Relaxed structures from a DFT study of a single Rh adatom at an A step (with a square microfacet), with W in every second site of its edge, of Rh(111)

They can include metastable forms and reference structures, such as a clean host or a free molecule. Learned potentials proposed many of the starting structures, and made any amorphous part.

A clean slab (Rh78W2, net moment 5.5 μB), relaxed in r2SCAN+rVV10 with the first 40 atoms held:
80
Lattice="10.7147 0 0 0 11.0444 0 0 0 24.2" pbc="T T F"
Rh 0 1.299 2
Rh 2.679 1.299 2
Rh 5.357 1.299 2
Rh 8.036 1.299 2
Rh 1.339 10.07 2.459
Rh 4.018 10.07 2.459
Rh 6.697 10.07 2.459
Rh 9.375 10.07 2.459
Rh 0 7.796 2.919
Rh 2.679 7.796 2.919
Rh 5.357 7.796 2.919
Rh 8.036 7.796 2.919
Rh 1.339 5.522 3.378
Rh 4.018 5.522 3.378
Rh 6.697 5.522 3.378
Rh 9.375 5.522 3.378
Rh 0 3.248 3.837
Rh 2.679 3.248 3.837
Rh 5.357 3.248 3.837
Rh 8.036 3.248 3.837
Rh 1.339 0.974 4.297
Rh 4.018 0.974 4.297
Rh 6.697 0.974 4.297
Rh 9.375 0.974 4.297
Rh 0 9.745 4.756
Rh 2.679 9.745 4.756
Rh 5.357 9.745 4.756
Rh 8.036 9.745 4.756
Rh 1.339 7.471 5.216
Rh 4.018 7.471 5.216
Rh 6.697 7.471 5.216
Rh 9.375 7.471 5.216
Rh 0 5.197 5.675
Rh 2.679 5.197 5.675
Rh 5.357 5.197 5.675
Rh 8.036 5.197 5.675
Rh 1.339 2.924 6.134
Rh 4.018 2.924 6.134
Rh 6.697 2.924 6.134
Rh 9.375 2.924 6.134
Rh 0.003 0.652 6.588
Rh 2.675 0.652 6.588
Rh 5.361 0.652 6.588
Rh 8.033 0.652 6.588
Rh 1.339 9.434 7.025
Rh 4.018 9.432 7.025
Rh 6.697 9.434 7.025
Rh 9.375 9.432 7.025
Rh 2.68 7.165 7.503
Rh 5.356 7.165 7.503
Rh 8.037 7.165 7.503
Rh 10.713 7.165 7.503
Rh 1.339 4.891 7.926
Rh 4.018 4.898 7.931
Rh 6.697 4.891 7.926
Rh 9.375 4.898 7.931
Rh 0 2.589 8.415
Rh 2.678 2.589 8.415
Rh 5.357 2.589 8.415
Rh 8.036 2.589 8.415
Rh 1.339 0.298 8.934
Rh 6.697 0.298 8.934
Rh 4.018 0.345 9.081
Rh 9.375 0.345 9.081
Rh 0 9.113 9.299
Rh 2.679 9.113 9.299
Rh 5.357 9.113 9.299
Rh 8.036 9.113 9.299
Rh 4.018 6.806 9.766
Rh 9.375 6.806 9.766
Rh 1.339 6.865 9.761
Rh 6.697 6.865 9.761
Rh 2.688 4.535 10.221
Rh 5.348 4.535 10.221
Rh 8.046 4.535 10.221
Rh 10.705 4.535 10.221
W 4.018 2.343 10.512
W 9.375 2.343 10.512
Rh 1.339 2.304 10.657
Rh 6.697 2.304 10.657

A clean slab (Rh78W2), relaxed in PBEsol with the first 40 atoms held:
80
Lattice="10.692 0 0 0 11.0211 0 0 0 24.1489" pbc="T T F"
Rh 0 1.297 1.996
Rh 2.673 1.297 1.996
Rh 5.346 1.297 1.996
Rh 8.019 1.297 1.996
Rh 1.336 10.049 2.454
Rh 4.009 10.049 2.454
Rh 6.682 10.049 2.454
Rh 9.355 10.049 2.454
Rh 0 7.78 2.913
Rh 2.673 7.78 2.913
Rh 5.346 7.78 2.913
Rh 8.019 7.78 2.913
Rh 1.336 5.511 3.371
Rh 4.009 5.511 3.371
Rh 6.682 5.511 3.371
Rh 9.355 5.511 3.371
Rh 0 3.241 3.829
Rh 2.673 3.241 3.829
Rh 5.346 3.241 3.829
Rh 8.019 3.241 3.829
Rh 1.336 0.972 4.288
Rh 4.009 0.972 4.288
Rh 6.682 0.972 4.288
Rh 9.355 0.972 4.288
Rh 0 9.725 4.746
Rh 2.673 9.725 4.746
Rh 5.346 9.725 4.746
Rh 8.019 9.725 4.746
Rh 1.336 7.455 5.205
Rh 4.009 7.455 5.205
Rh 6.682 7.455 5.205
Rh 9.355 7.455 5.205
Rh 0 5.186 5.663
Rh 2.673 5.186 5.663
Rh 5.346 5.186 5.663
Rh 8.019 5.186 5.663
Rh 1.336 2.917 6.122
Rh 4.009 2.917 6.122
Rh 6.682 2.917 6.122
Rh 9.355 2.917 6.122
Rh 0.004 0.652 6.57
Rh 2.669 0.652 6.57
Rh 5.35 0.652 6.57
Rh 8.015 0.652 6.57
Rh 1.336 9.416 7.004
Rh 4.009 9.413 7.001
Rh 6.682 9.416 7.004
Rh 9.355 9.413 7.001
Rh 2.674 7.15 7.479
Rh 5.345 7.15 7.479
Rh 8.02 7.15 7.479
Rh 10.691 7.15 7.479
Rh 1.336 4.882 7.907
Rh 4.009 4.886 7.912
Rh 6.682 4.882 7.907
Rh 9.355 4.886 7.912
Rh -0.001 2.586 8.395
Rh 2.674 2.586 8.395
Rh 5.345 2.586 8.395
Rh 8.02 2.586 8.395
Rh 1.336 0.3 8.914
Rh 6.682 0.3 8.914
Rh 4.009 0.341 9.041
Rh 9.355 0.341 9.041
Rh 0 9.092 9.266
Rh 2.673 9.092 9.266
Rh 5.346 9.092 9.266
Rh 8.019 9.092 9.266
Rh 4.009 6.797 9.734
Rh 9.355 6.797 9.734
Rh 1.336 6.852 9.727
Rh 6.682 6.852 9.727
Rh 2.681 4.535 10.187
Rh 5.338 4.535 10.187
Rh 8.027 4.535 10.187
Rh 10.684 4.535 10.187
W 4.009 2.344 10.498
W 9.355 2.344 10.498
Rh 1.336 2.314 10.625
Rh 6.682 2.314 10.625

A clean slab (Rh78W2), relaxed in RPBE with the first 40 atoms held:
80
Lattice="10.9002 0 0 0 11.2357 0 0 0 24.6191" pbc="T T F"
Rh 0 1.322 2.035
Rh 2.725 1.322 2.035
Rh 5.45 1.322 2.035
Rh 8.175 1.322 2.035
Rh 1.363 10.244 2.502
Rh 4.088 10.244 2.502
Rh 6.813 10.244 2.502
Rh 9.538 10.244 2.502
Rh 0 7.931 2.969
Rh 2.725 7.931 2.969
Rh 5.45 7.931 2.969
Rh 8.175 7.931 2.969
Rh 1.363 5.618 3.437
Rh 4.088 5.618 3.437
Rh 6.813 5.618 3.437
Rh 9.538 5.618 3.437
Rh 0 3.305 3.904
Rh 2.725 3.305 3.904
Rh 5.45 3.305 3.904
Rh 8.175 3.305 3.904
Rh 1.363 0.991 4.371
Rh 4.088 0.991 4.371
Rh 6.813 0.991 4.371
Rh 9.538 0.991 4.371
Rh 0 9.914 4.839
Rh 2.725 9.914 4.839
Rh 5.45 9.914 4.839
Rh 8.175 9.914 4.839
Rh 1.363 7.601 5.306
Rh 4.088 7.601 5.306
Rh 6.813 7.601 5.306
Rh 9.538 7.601 5.306
Rh 0 5.287 5.773
Rh 2.725 5.287 5.773
Rh 5.45 5.287 5.773
Rh 8.175 5.287 5.773
Rh 1.363 2.974 6.241
Rh 4.088 2.974 6.241
Rh 6.813 2.974 6.241
Rh 9.538 2.974 6.241
Rh 0.004 0.665 6.69
Rh 2.721 0.665 6.69
Rh 5.454 0.665 6.69
Rh 8.171 0.665 6.69
Rh 1.363 9.599 7.135
Rh 4.088 9.597 7.134
Rh 6.813 9.599 7.135
Rh 9.538 9.597 7.134
Rh 2.726 7.288 7.622
Rh 5.449 7.288 7.622
Rh 8.176 7.288 7.622
Rh 10.899 7.288 7.622
Rh 1.363 4.977 8.058
Rh 4.088 4.982 8.062
Rh 6.813 4.977 8.058
Rh 9.538 4.982 8.062
Rh 0.001 2.632 8.559
Rh 2.724 2.632 8.559
Rh 5.451 2.632 8.559
Rh 8.175 2.632 8.559
Rh 1.363 0.298 9.082
Rh 6.813 0.298 9.082
Rh 4.088 0.356 9.253
Rh 9.538 0.356 9.253
Rh -0.001 9.27 9.444
Rh 2.726 9.27 9.444
Rh 5.449 9.27 9.444
Rh 8.176 9.27 9.444
Rh 4.088 6.923 9.922
Rh 9.538 6.923 9.922
Rh 1.363 6.99 9.915
Rh 6.813 6.99 9.915
Rh 2.736 4.612 10.392
Rh 5.439 4.612 10.392
Rh 8.186 4.612 10.392
Rh 10.889 4.612 10.392
W 4.088 2.404 10.675
W 9.538 2.404 10.675
Rh 1.363 2.346 10.839
Rh 6.813 2.346 10.839
